Relaxed crystal structures

Th4C3 (R-3m), relaxed in r2SCAN+D4:
{"group": "R-3m", "cell": {"a": 3.747, "c": 37.682}, "sites": [["Th", "6c", 0, 0, 0.1201], ["Th", "6c", 0, 0, 0.3735], ["C", "3a", 0, 0, 0], ["C", "6c", 0, 0, 0.247]]}

Y3AlC3 (Pmma), relaxed in r2SCAN+D4:
{"group": "Pmma", "cell": {"a": 7.032, "b": 3.567, "c": 9.954}, "sites": [["Y", "2e", 0.25, 0, 0.0427], ["Y", "4j", 0.0092, 0.5, 0.3015], ["Al", "2e", 0.25, 0, 0.4936], ["C", "2e", 0.25, 0, 0.2917], ["C", "4j", 0.0087, 0.5, 0.9343]]}

Nd2BC (C2/m), relaxed in r2SCAN+D4:
{"group": "C2/m", "cell": {"a": 13.254, "b": 3.67, "c": 9.53, "beta": 131.2}, "sites": [["Nd", "4i", 0.0591, 0, 0.3597], ["Nd", "4i", 0.2923, 0, 0.8803], ["B", "4i", 0.4251, 0, 0.3922], ["C", "4i", 0.3734, 0, 0.1976]]}

LiC12 (P6/mmm), relaxed in r2SCAN+D4:
{"group": "P6/mmm", "cell": {"a": 4.276, "c": 7.021}, "sites": [["Li", "1a", 0, 0, 0], ["C", "12n", 0.3332, 0, 0.2659]]}
